Relaxed structures: Fdd2 Sr3P4(110) on P-4m2 AlInP2(100) [zincblende (110)]

2 cells of Sr3P4(110) on 6 of AlInP2(100), with [1-10] along [001]; the film is strained by +2.8% and +1.3% in the plane and −0.9% along its normal. The learned potential PET-MAD placed the film on the substrate, for up to three pairs of terminations. DFT then relaxed up to 6 Å on each side of the interface, with the rest of the substrate held and the rest of the film rigid, and the same atoms of each slab alone.

The interface (30 Al, 30 In, 124 P and 48 Sr atoms), relaxed in r2SCAN+rVV10:
232
Lattice="0 11.3759 0 -11.9988 0 0 0 0 56" pbc="T T F"
P -10.004 3.938 7.202
P -6.004 3.938 7.202
P -2.005 3.938 7.202
P -10.004 9.625 7.202
P -6.004 9.625 7.202
P -2.005 9.625 7.202
In -8.005 5.266 7.784
In -4.005 5.266 7.784
In -0.006 5.266 7.784
In -8.005 10.954 7.784
In -4.005 10.954 7.784
In -0.006 10.954 7.784
P -8 1.528 9.34
P -4 1.528 9.34
P 0 1.528 9.34
Al -9.998 2.82 9.29
Al -5.999 2.82 9.29
Al -1.999 2.82 9.29
P -8 7.216 9.34
P -4 7.216 9.34
P 0 7.216 9.34
Al -9.998 8.508 9.29
Al -5.999 8.508 9.29
Al -1.999 8.508 9.29
P -9.998 4.105 11.333
P -5.998 4.105 11.333
P -1.999 4.105 11.333
P -9.998 9.793 11.333
P -5.998 9.793 11.333
P -1.999 9.793 11.333
In -11.997 5.67 11.38
In -7.997 5.67 11.38
In -3.997 5.67 11.38
In -11.997 11.358 11.38
In -7.997 11.358 11.38
In -3.997 11.358 11.38
P -7.999 1.55 13.348
P -4 1.55 13.348
P 0 1.55 13.348
Al -9.999 2.844 13.348
Al -5.999 2.844 13.348
Al -2 2.844 13.348
P -7.999 7.238 13.348
P -4 7.238 13.348
P 0 7.238 13.348
Al -9.999 8.532 13.348
Al -5.999 8.532 13.348
Al -2 8.532 13.348
In -7.999 0 15.348
In -4 0 15.348
In 0 0 15.348
P -9.999 4.138 15.348
P -5.999 4.138 15.348
P -2 4.138 15.348
In -7.999 5.688 15.348
In -4 5.688 15.348
In 0 5.688 15.348
P -9.999 9.826 15.348
P -5.999 9.826 15.348
P -2 9.826 15.348
P -7.999 1.55 17.348
P -4 1.55 17.348
P 0 1.55 17.348
Al -9.999 2.844 17.348
Al -5.999 2.844 17.348
Al -2 2.844 17.348
P -7.999 7.238 17.348
P -4 7.238 17.348
P 0 7.238 17.348
Al -9.999 8.532 17.348
Al -5.999 8.532 17.348
Al -2 8.532 17.348
In -7.999 0 19.348
In -4 0 19.348
In 0 0 19.348
P -9.999 4.138 19.348
P -5.999 4.138 19.348
P -2 4.138 19.348
In -7.999 5.688 19.348
In -4 5.688 19.348
In 0 5.688 19.348
P -9.999 9.826 19.348
P -5.999 9.826 19.348
P -2 9.826 19.348
Al -10.013 2.783 21.282
Al -5.982 2.813 21.293
Al -2.027 2.843 21.334
P -8.001 7.268 21.317
Al -10.014 8.537 21.341
P -7.996 1.506 21.388
P -3.998 1.498 21.393
P -0.029 1.516 21.377
P -3.998 7.236 21.391
P -0.011 7.227 21.387
Al -5.986 8.549 21.366
Al -2.01 8.546 21.366
P -10.029 4.16 23.194
P -5.937 4.251 23.178
P -2.084 4.223 23.3
In -8.013 5.652 23.258
In -0.034 5.702 23.448
P -10.003 9.827 23.376
P -5.997 9.776 23.423
P -2.024 9.813 23.406
In -0.035 11.347 23.418
In -7.957 11.354 23.461
In -4.032 11.365 23.48
In -4.015 5.896 23.577
Al -6.004 2.573 24.738
Al -9.936 2.576 24.863
Al -2.071 2.576 24.933
Al -10.017 8.107 24.991
P -8.03 6.995 25.343
P -11.988 1.6 25.411
Al -6.11 8.457 25.445
Al -1.92 8.522 25.422
P -7.946 1.545 25.516
P -4.078 1.525 25.573
P 0.001 7.057 25.585
P -4.018 7.236 25.729
P -7.185 9.463 27.353
P -1.731 9.673 27.478
Sr -6.086 0.817 28.014
Sr -1.894 6.545 28.038
Sr -0.206 0.788 28.236
Sr -7.365 6.496 28.169
P -0.078 9.092 28.923
P -7.619 3.416 29.025
P -1.687 3.466 28.986
P -9.049 1.695 29.063
P -3.017 1.692 29.139
P -5.894 9.127 29.125
Sr -9.043 9.856 29.751
Sr -10.598 4.06 30.014
Sr -3.11 9.903 29.999
Sr -4.6 3.988 30.127
P -9.086 6.598 30.672
P -3.166 6.592 30.746
P -7.624 4.869 30.797
P -1.635 4.915 30.77
P -0.094 10.458 30.77
P -6.102 10.593 30.819
Sr -0.161 7.518 31.686
Sr -6.182 7.555 31.748
Sr -7.681 1.848 31.777
Sr -1.625 1.875 31.819
P -7.61 10.23 32.456
P -1.513 10.241 32.521
P -4.58 2.64 32.832
P -10.579 2.657 32.812
Sr -10.655 11.022 33.502
Sr -4.655 11.022 33.502
Sr -9.165 5.365 33.563
Sr -3.165 5.365 33.563
P -9.125 2.343 34.476
P -3.126 2.343 34.476
P -6.067 6.273 34.487
P -0.068 6.273 34.487
P -10.622 7.997 34.502
P -4.622 7.997 34.502
Sr -6.122 3.06 35.373
Sr -0.123 3.06 35.373
Sr -7.621 8.748 35.371
Sr -1.622 8.748 35.371
P -10.627 9.5 36.243
P -4.628 9.5 36.243
P -9.128 3.777 36.264
P -3.128 3.777 36.264
P -6.07 11.224 36.255
P -0.071 11.224 36.255
Sr -9.161 0.756 37.18
Sr -3.162 0.756 37.18
Sr -10.659 6.476 37.244
Sr -4.66 6.476 37.244
P -10.577 3.473 37.941
P -4.577 3.473 37.941
P -7.58 7.239 38.265
P -1.581 7.239 38.265
Sr -7.655 4.235 38.965
Sr -1.655 4.235 38.965
Sr -6.165 9.954 39.025
Sr -0.166 9.954 39.025
P -6.126 6.932 39.938
P -0.126 6.932 39.938
P -9.067 10.862 39.949
P -3.067 10.862 39.949
P -7.622 1.21 39.964
P -1.623 1.21 39.964
Sr -10.621 1.961 40.833
Sr -4.621 1.961 40.833
Sr -9.122 7.649 40.835
Sr -3.123 7.649 40.835
P -7.628 2.713 41.706
P -1.628 2.713 41.706
P -9.07 4.437 41.717
P -3.07 4.437 41.717
P -6.128 8.366 41.727
P -0.129 8.366 41.727
Sr -6.162 5.344 42.642
Sr -0.162 5.344 42.642
Sr -7.659 11.065 42.706
Sr -1.66 11.065 42.706
P -7.577 8.062 43.403
P -1.577 8.062 43.403
P -10.615 0.44 43.677
P -4.615 0.44 43.677
Sr -10.682 8.831 44.438
Sr -4.682 8.831 44.438
Sr -9.172 3.12 44.46
Sr -3.173 3.12 44.46
P -9.132 0.132 45.335
P -3.133 0.132 45.335
P -10.624 5.784 45.437
P -4.625 5.784 45.437
P -6.14 4.094 45.515
P -0.14 4.094 45.515
Sr -7.599 6.686 46.101
Sr -1.6 6.686 46.101
Sr -6.069 0.811 46.356
Sr -0.07 0.811 46.356
P -8.974 1.551 47.143
P -2.974 1.551 47.143
P -6.021 8.945 47.248
P -0.022 8.945 47.248
P -10.636 7.168 47.27
P -4.637 7.168 47.27
Sr -10.561 4.07 48.014
Sr -4.562 4.07 48.014
Sr -9.237 9.966 48.029
Sr -3.237 9.966 48.029
P -10.375 1.236 48.808
P -4.375 1.236 48.808

The strained slab of Fdd2 Sr3P4(110) alone (64 P and 48 Sr atoms), relaxed in r2SCAN+rVV10:
112
Lattice="0 11.3759 0 -11.9988 0 0 0 0 34.56" pbc="T T F"
P -7.395 9.424 6.579
P -1.395 9.424 6.578
Sr -6.23 0.689 7.329
Sr -0.228 0.689 7.329
Sr -7.557 6.616 7.363
Sr -1.558 6.616 7.362
P -9.008 1.711 8.123
P -3.008 1.71 8.123
P -7.629 3.487 8.119
P -1.629 3.487 8.118
P -11.975 9.132 8.225
P -5.975 9.133 8.226
Sr -9.058 9.87 9.04
Sr -3.059 9.872 9.038
Sr -10.591 3.975 9.268
Sr -4.591 3.974 9.268
P -7.616 4.877 9.943
P -1.617 4.877 9.943
P -9.131 6.561 9.857
P -3.132 6.561 9.857
P -6.13 10.528 10.038
P -0.13 10.528 10.038
Sr -7.676 1.834 10.939
Sr -1.676 1.834 10.939
Sr -6.17 7.566 10.918
Sr -0.171 7.565 10.918
P -7.617 10.25 11.729
P -1.618 10.25 11.728
P -10.582 2.631 11.992
P -4.582 2.631 11.992
Sr -9.171 5.338 12.74
Sr -3.172 5.338 12.74
Sr -10.661 10.995 12.68
Sr -4.661 10.995 12.68
P -9.132 2.316 13.653
P -3.132 2.316 13.653
P -6.073 6.246 13.664
P -0.074 6.246 13.664
P -10.628 7.97 13.679
P -4.629 7.97 13.679
Sr -7.628 8.721 14.548
Sr -1.628 8.721 14.548
Sr -6.129 3.033 14.55
Sr -0.129 3.033 14.55
P -9.134 3.75 15.441
P -3.135 3.75 15.441
P -10.634 9.473 15.421
P -4.634 9.473 15.421
P -6.077 11.197 15.432
P -0.077 11.197 15.432
Sr -9.168 0.729 16.357
Sr -3.168 0.729 16.357
Sr -10.665 6.449 16.421
Sr -4.666 6.449 16.421
P -10.583 3.446 17.118
P -4.584 3.446 17.118
P -7.587 7.212 17.442
P -1.587 7.212 17.442
Sr -7.661 4.208 18.142
Sr -1.662 4.208 18.142
Sr -6.171 9.927 18.202
Sr -0.172 9.927 18.202
P -7.628 1.183 19.141
P -1.629 1.183 19.141
P -6.132 6.905 19.115
P -0.133 6.905 19.115
P -9.073 10.835 19.126
P -3.074 10.835 19.126
Sr -10.627 1.934 20.011
Sr -4.628 1.934 20.011
Sr -9.129 7.622 20.012
Sr -3.129 7.622 20.012
P -7.634 2.686 20.883
P -1.635 2.686 20.883
P -9.076 4.41 20.894
P -3.077 4.41 20.894
P -6.135 8.339 20.904
P -0.135 8.339 20.904
Sr -6.168 5.317 21.819
Sr -0.169 5.317 21.819
Sr -7.666 11.038 21.883
Sr -1.666 11.038 21.883
P -7.583 8.035 22.58
P -1.584 8.035 22.58
P -10.621 0.413 22.854
P -4.622 0.413 22.854
Sr -9.178 3.093 23.637
Sr -3.179 3.093 23.637
Sr -10.688 8.804 23.615
Sr -4.689 8.804 23.615
P -9.139 0.105 24.512
P -3.139 0.105 24.512
P -10.63 5.757 24.614
P -4.631 5.757 24.614
P -6.146 4.067 24.692
P -0.147 4.067 24.692
Sr -7.605 6.659 25.278
Sr -1.606 6.659 25.278
Sr -6.076 0.784 25.533
Sr -0.076 0.784 25.533
P -8.98 1.524 26.32
P -2.981 1.524 26.32
P -10.643 7.142 26.447
P -4.643 7.142 26.447
P -6.027 8.918 26.426
P -0.028 8.918 26.426
Sr -10.567 4.043 27.191
Sr -4.568 4.043 27.191
Sr -9.243 9.939 27.206
Sr -3.244 9.939 27.206
P -10.381 1.209 27.986
P -4.382 1.209 27.986

The interface (30 Al, 30 In, 124 P and 48 Sr atoms), relaxed in r2SCAN+rVV10:
232
Lattice="0 11.3759 0 -11.9988 0 0 0 0 56" pbc="T T F"
P -8.002 1.447 7.159
P -4.002 1.447 7.159
P -0.003 1.447 7.159
P -8.002 7.135 7.159
P -4.002 7.135 7.159
P -0.003 7.135 7.159
Al -10.001 2.474 7.833
Al -6.002 2.474 7.833
Al -2.002 2.474 7.833
Al -10.001 8.162 7.833
Al -6.002 8.162 7.833
Al -2.002 8.162 7.833
In -11.997 0.021 9.284
In -7.998 0.021 9.284
In -3.998 0.021 9.284
In -11.997 5.709 9.284
In -7.998 5.709 9.284
In -3.998 5.709 9.284
P -9.999 4.163 9.451
P -5.999 4.163 9.451
P -2 4.163 9.451
P -9.999 9.851 9.451
P -5.999 9.851 9.451
P -2 9.851 9.451
P -7.998 1.526 11.37
P -3.999 1.526 11.37
P 0.001 1.526 11.37
Al -9.998 2.829 11.428
Al -5.998 2.829 11.428
Al -1.999 2.829 11.428
P -7.998 7.214 11.37
P -3.999 7.214 11.37
P 0.001 7.214 11.37
Al -9.998 8.517 11.428
Al -5.998 8.517 11.428
Al -1.999 8.517 11.428
In -7.999 0 13.4
In -4 0 13.4
In 0 0 13.4
P -9.999 4.138 13.4
P -5.999 4.138 13.4
P -2 4.138 13.4
In -7.999 5.688 13.4
In -4 5.688 13.4
In 0 5.688 13.4
P -9.999 9.826 13.4
P -5.999 9.826 13.4
P -2 9.826 13.4
P -7.999 1.55 15.399
P -4 1.55 15.399
P 0 1.55 15.399
Al -9.999 2.844 15.399
Al -5.999 2.844 15.399
Al -2 2.844 15.399
P -7.999 7.238 15.399
P -4 7.238 15.399
P 0 7.238 15.399
Al -9.999 8.532 15.399
Al -5.999 8.532 15.399
Al -2 8.532 15.399
In -7.999 0 17.399
In -4 0 17.399
In 0 0 17.399
P -9.999 4.138 17.399
P -5.999 4.138 17.399
P -2 4.138 17.399
In -7.999 5.688 17.399
In -4 5.688 17.399
In 0 5.688 17.399
P -9.999 9.826 17.399
P -5.999 9.826 17.399
P -2 9.826 17.399
P -7.999 1.55 19.399
P -4 1.55 19.399
P 0 1.55 19.399
Al -9.999 2.844 19.399
Al -5.999 2.844 19.399
Al -2 2.844 19.399
P -7.999 7.238 19.399
P -4 7.238 19.399
P 0 7.238 19.399
Al -9.999 8.532 19.399
Al -5.999 8.532 19.399
Al -2 8.532 19.399
P -10.008 4.165 21.342
P -5.989 4.12 21.429
P -2.018 4.119 21.417
In -7.981 5.677 21.401
In -4.008 5.69 21.409
In -0.026 5.693 21.409
P -9.995 9.814 21.403
P -5.982 9.812 21.402
P -2.027 9.83 21.376
In -0.015 11.345 21.361
In -7.974 11.357 21.358
In -4.017 0.046 21.47
P -7.949 1.634 23.326
P -0.025 1.583 23.336
Al -10.002 2.82 23.282
P -8 7.192 23.421
P -4.011 7.246 23.414
Al -9.968 8.516 23.42
Al -6.027 8.519 23.416
Al -2.028 8.545 23.377
Al -2.061 2.848 23.457
Al -5.954 2.962 23.543
P -0.006 7.247 23.457
P -4.045 1.529 23.559
In -7.997 11.079 24.833
In -11.958 11.107 24.976
In -11.963 5.33 25.091
P -9.952 3.917 25.302
P -2.018 9.807 25.34
In -8.018 5.6 25.397
In -3.911 5.717 25.41
P -2.006 3.999 25.502
P -6.098 9.626 25.484
P -9.973 9.723 25.465
In -4.124 11.213 25.508
P -5.965 4.121 25.619
P -9.215 6.498 27.524
P -3.667 6.893 27.685
Sr -3.846 3.444 27.884
Sr -8.059 9.172 27.923
P -4.668 0.058 28.056
Sr -9.172 3.543 28.131
Sr -1.98 9.34 28.202
P -1.954 6.283 29.012
P -9.376 0.471 29.072
P -10.822 10.153 29.13
P -2.948 0.81 29.168
P -7.774 6.227 29.174
Sr -10.922 6.944 29.884
Sr -0.245 1.179 30.094
Sr -6.425 1.115 30.212
Sr -4.975 6.63 30.187
P -4.903 3.649 30.748
P -9.368 1.966 30.849
P -10.82 3.708 30.75
P -1.992 7.661 30.816
P -7.911 7.678 30.871
P -3.433 1.97 31.011
Sr -1.95 4.623 31.73
Sr -8.022 4.66 31.811
Sr -9.459 10.304 31.834
Sr -3.352 10.382 31.866
P -9.404 7.333 32.544
P -3.36 7.383 32.616
P -6.361 11.068 32.85
P -0.376 11.117 32.871
Sr -10.961 2.447 33.616
Sr -4.962 2.447 33.616
Sr -6.451 8.104 33.555
Sr -0.452 8.104 33.555
P -7.863 3.355 34.539
P -1.864 3.355 34.539
P -10.921 10.801 34.528
P -4.922 10.801 34.528
P -6.418 5.079 34.555
P -0.419 5.079 34.555
Sr -7.919 0.142 35.426
Sr -1.919 0.142 35.426
Sr -9.417 5.83 35.424
Sr -3.418 5.83 35.424
P -10.924 0.859 36.317
P -4.925 0.859 36.317
P -6.424 6.582 36.296
P -0.425 6.582 36.296
P -7.866 8.306 36.307
P -1.867 8.306 36.307
Sr -10.957 9.213 37.233
Sr -4.958 9.213 37.233
Sr -6.456 3.558 37.297
Sr -0.456 3.558 37.297
P -6.373 0.555 37.994
P -0.374 0.555 37.994
P -9.376 4.321 38.318
P -3.377 4.321 38.318
Sr -9.451 1.317 39.017
Sr -3.451 1.317 39.017
Sr -7.961 7.036 39.078
Sr -1.962 7.036 39.078
P -7.922 4.014 39.991
P -1.922 4.014 39.991
P -10.863 7.944 40.002
P -4.864 7.944 40.002
P -9.418 9.668 40.017
P -3.419 9.668 40.017
Sr -10.918 4.731 40.888
Sr -4.919 4.731 40.888
Sr -6.418 10.419 40.886
Sr -0.418 10.419 40.886
P -10.866 1.519 41.77
P -4.867 1.519 41.77
P -7.924 5.447 41.779
P -1.925 5.447 41.779
P -9.424 11.171 41.759
P -3.424 11.171 41.759
Sr -7.958 2.426 42.695
Sr -1.958 2.426 42.695
Sr -9.455 8.147 42.759
Sr -3.456 8.147 42.759
P -9.373 5.144 43.456
P -3.374 5.144 43.456
P -6.411 8.898 43.73
P -0.412 8.898 43.73
Sr -10.968 0.202 44.513
Sr -4.969 0.202 44.513
Sr -6.478 5.913 44.491
Sr -0.479 5.913 44.491
P -10.929 8.59 45.388
P -4.929 8.59 45.388
P -6.421 2.866 45.49
P -0.421 2.866 45.49
P -7.936 1.176 45.568
P -1.936 1.176 45.568
Sr -9.395 3.768 46.154
Sr -3.396 3.768 46.154
Sr -7.866 9.269 46.409
Sr -1.866 9.269 46.409
P -10.77 10.009 47.196
P -4.771 10.009 47.196
P -6.433 4.25 47.322
P -0.434 4.25 47.322
P -7.817 6.027 47.301
P -1.818 6.027 47.301
Sr -6.358 1.152 48.067
Sr -0.358 1.152 48.067
Sr -11.033 7.048 48.082
Sr -5.034 7.048 48.082
P -6.171 9.694 48.861
P -0.172 9.694 48.861
